Relaxed structures: Sc2Pt5Zn

Films of Sc2Pt5Zn with (100) faces were cut to different thicknesses. Each has the bulk's composition, and bare surfaces. Indices refer to the conventional cell of the ordered crystal (Pbam). The in-plane lattice was held at the bulk's, and all atoms relaxed.

Sc2Pt5Zn (Pbam), relaxed in PBEsol:
{"group": "Pbam", "cell": {"a": 5.557, "b": 11.041, "c": 3.999}, "sites": [["Pt", "2b", 0, 0, 0.5], ["Pt", "4g", 0.2204, 0.3841, 0], ["Pt", "4h", 0.0325, 0.7472, 0.5], ["Sc", "4g", 0.2165, 0.1334, 0], ["Zn", "2d", 0, 0.5, 0.5]]}

The (100) surface of Sc2Pt5Zn (Pbam), 5.6 Å film, relaxed in r2SCAN:
16
Lattice="11.1022 0 0 0 4.0302 0 0 0 18.2278" pbc="T T F"
Sc 1.487 0 6.716
Pt 4.312 0 6.95
Zn 5.705 2.015 7.598
Pt 8.389 2.015 7.553
Pt 11.076 2.015 7.685
Pt 2.677 2.015 7.819
Sc 9.549 0 8.725
Pt 6.765 0 8.809
Pt 1.214 0 9.419
Sc 3.998 0 9.502
Pt 8.229 2.015 10.409
Pt 5.525 2.015 10.543
Zn 0.154 2.015 10.63
Pt 2.837 2.015 10.675
Pt 9.863 0 11.278
Sc 7.038 0 11.511

The (100) surface of Sc2Pt5Zn (Pbam), 5.6 Å film, relaxed in PBEsol:
16
Lattice="11.0408 0 0 0 3.9993 0 0 0 18.2278" pbc="T T F"
Sc 1.475 0 6.722
Pt 4.271 0 6.935
Zn 5.662 2 7.606
Pt 8.333 2 7.565
Pt 11.017 2 7.72
Pt 2.67 2 7.842
Sc 9.509 0 8.746
Pt 6.746 0 8.819
Pt 1.226 0 9.409
Sc 3.989 0 9.482
Pt 8.191 2 10.386
Pt 5.497 2 10.508
Zn 0.142 2 10.622
Pt 2.813 2 10.662
Pt 9.791 0 11.293
Sc 6.995 0 11.506

The (100) surface of Sc2Pt5Zn (Pbam), 8.3 Å film, relaxed in r2SCAN:
24
Lattice="11.1022 0 0 0 4.0302 0 0 0 21.006" pbc="T T F"
Sc 1.524 0 6.698
Pt 4.294 0 6.858
Pt 8.386 2.015 7.53
Zn 5.711 2.015 7.556
Pt 11.098 2.015 7.714
Pt 2.724 2.015 7.876
Sc 9.564 0 8.744
Pt 6.78 0 8.82
Pt 1.245 0 9.4
Sc 4.06 0 9.395
Pt 8.332 2.015 10.275
Zn 0 2.015 10.503
Pt 5.551 2.015 10.503
Pt 2.77 2.015 10.731
Sc 7.043 0 11.611
Pt 9.857 0 11.606
Pt 4.322 0 12.186
Sc 1.538 0 12.262
Pt 8.379 2.015 13.13
Pt 0.004 2.015 13.292
Zn 5.391 2.015 13.45
Pt 2.716 2.015 13.476
Pt 6.809 0 14.148
Sc 9.578 0 14.308

The (100) surface of Sc2Pt5Zn (Pbam), 8.3 Å film, relaxed in PBEsol:
24
Lattice="11.0408 0 0 0 3.9993 0 0 0 21.006" pbc="T T F"
Sc 1.511 0 6.697
Pt 4.255 0 6.853
Zn 5.668 2 7.585
Pt 8.333 2 7.564
Pt 11.035 2 7.74
Pt 2.71 2 7.887
Pt 6.76 0 8.847
Sc 9.524 0 8.78
Pt 1.256 0 9.381
Sc 4.05 0 9.383
Pt 8.288 2 10.288
Zn 0 2 10.503
Pt 5.52 2 10.503
Pt 2.753 2 10.718
Sc 6.991 0 11.623
Pt 9.785 0 11.625
Sc 1.517 0 12.226
Pt 4.281 0 12.159
Pt 8.331 2 13.119
Pt 0.006 2 13.266
Pt 2.708 2 13.442
Zn 5.373 2 13.421
Pt 6.786 0 14.153
Sc 9.53 0 14.309

The (100) surface of Sc2Pt5Zn (Pbam), 11.1 Å film, relaxed in r2SCAN:
32
Lattice="11.1022 0 0 0 4.0302 0 0 0 23.7843" pbc="T T F"
Sc 1.508 0 6.669
Pt 4.29 0 6.828
Zn 5.71 2.015 7.544
Pt 8.378 2.015 7.544
Pt 11.094 2.015 7.707
Pt 2.722 2.015 7.856
Pt 6.767 0 8.845
Sc 9.563 0 8.751
Pt 1.255 0 9.357
Sc 4.054 0 9.351
Pt 8.334 2.015 10.278
Pt 5.542 2.015 10.497
Zn 11.079 2.015 10.495
Pt 2.74 2.015 10.741
Sc 7.041 0 11.617
Pt 9.844 0 11.633
Sc 1.49 0 12.167
Pt 4.293 0 12.152
Pt 8.291 2.015 13.044
Zn 5.528 2.015 13.289
Pt 11.093 2.015 13.287
Pt 2.783 2.015 13.506
Pt 6.806 0 14.427
Sc 9.605 0 14.433
Pt 1.216 0 14.94
Sc 4.012 0 15.033
Pt 8.273 2.015 15.929
Pt 5.543 2.015 16.077
Zn 0.159 2.015 16.24
Pt 2.827 2.015 16.24
Pt 9.841 0 16.957
Sc 7.059 0 17.116

The (100) surface of Sc2Pt5Zn (Pbam), 11.1 Å film, relaxed in PBEsol:
32
Lattice="11.0408 0 0 0 3.9993 0 0 0 23.7843" pbc="T T F"
Sc 1.495 0 6.676
Pt 4.252 0 6.83
Zn 5.67 2 7.579
Pt 8.328 2 7.588
Pt 11.03 2 7.743
Pt 2.709 2 7.873
Sc 9.523 0 8.799
Pt 6.749 0 8.879
Pt 1.266 0 9.349
Sc 4.045 0 9.346
Pt 8.285 2 10.304
Pt 5.511 2 10.504
Zn 11.019 2 10.507
Pt 2.726 2 10.731
Sc 6.99 0 11.638
Pt 9.772 0 11.658
Sc 1.469 0 12.147
Pt 4.251 0 12.126
Pt 8.246 2 13.053
Zn 5.498 2 13.277
Pt 11.031 2 13.281
Pt 2.765 2 13.48
Pt 6.786 0 14.435
Sc 9.565 0 14.438
Pt 1.228 0 14.905
Sc 4.002 0 14.986
Pt 8.229 2 15.911
Pt 5.51 2 16.042
Zn 0.149 2 16.205
Pt 2.808 2 16.197
Pt 9.772 0 16.954
Sc 7.016 0 17.108

The (100) surface of Sc2Pt5Zn (Pbam), 13.9 Å film, relaxed in r2SCAN:
40
Lattice="11.1022 0 0 0 4.0302 0 0 0 26.5625" pbc="T T F"
Sc 1.503 0 6.647
Pt 4.28 0 6.8
Zn 5.703 2.015 7.532
Pt 8.369 2.015 7.549
Pt 11.085 2.015 7.694
Pt 2.718 2.015 7.833
Sc 9.563 0 8.75
Pt 6.768 0 8.852
Pt 1.258 0 9.336
Sc 4.059 0 9.319
Pt 8.341 2.015 10.287
Pt 5.545 2.015 10.496
Zn 11.077 2.015 10.483
Pt 2.736 2.015 10.724
Sc 7.042 0 11.624
Pt 9.85 0 11.653
Sc 1.492 0 12.127
Pt 4.28 0 12.105
Pt 8.293 2.015 13.048
Pt 0 2.015 13.281
Zn 5.551 2.015 13.281
Pt 2.81 2.015 13.515
Sc 9.61 0 14.435
Pt 6.822 0 14.458
Pt 1.253 0 14.91
Sc 4.061 0 14.939
Pt 8.366 2.015 15.838
Zn 0.025 2.015 16.08
Pt 5.558 2.015 16.067
Pt 2.761 2.015 16.276
Sc 7.043 0 17.243
Pt 9.844 0 17.226
Pt 4.334 0 17.711
Sc 1.539 0 17.813
Pt 8.384 2.015 18.729
Pt 0.018 2.015 18.869
Pt 2.734 2.015 19.014
Zn 5.399 2.015 19.03
Pt 6.822 0 19.763
Sc 9.6 0 19.916

The (100) surface of Sc2Pt5Zn (Pbam), 13.9 Å film, relaxed in PBEsol:
40
Lattice="11.0408 0 0 0 3.9993 0 0 0 26.5625" pbc="T T F"
Sc 1.49 0 6.663
Pt 4.243 0 6.813
Zn 5.664 2 7.578
Pt 8.321 2 7.6
Pt 11.022 2 7.737
Pt 2.705 2 7.86
Sc 9.524 0 8.806
Pt 6.751 0 8.895
Pt 1.269 0 9.337
Sc 4.05 0 9.325
Pt 8.291 2 10.321
Pt 5.515 2 10.512
Zn 11.017 2 10.502
Pt 2.724 2 10.723
Sc 6.991 0 11.655
Pt 9.778 0 11.683
Sc 1.473 0 12.114
Pt 4.241 0 12.093
Pt 8.253 2 13.067
Pt 0 2 13.281
Zn 5.52 2 13.281
Pt 2.788 2 13.496
Sc 9.567 0 14.448
Pt 6.8 0 14.469
Pt 1.263 0 14.879
Sc 4.05 0 14.908
Pt 8.317 2 15.839
Zn 0.024 2 16.061
Pt 5.526 2 16.05
Pt 2.75 2 16.241
Sc 6.991 0 17.237
Pt 9.772 0 17.226
Pt 4.29 0 17.668
Sc 1.517 0 17.757
Pt 8.336 2 18.703
Pt 0.019 2 18.825
Pt 2.72 2 18.962
Zn 5.377 2 18.985
Pt 6.798 0 19.749
Sc 9.55 0 19.899
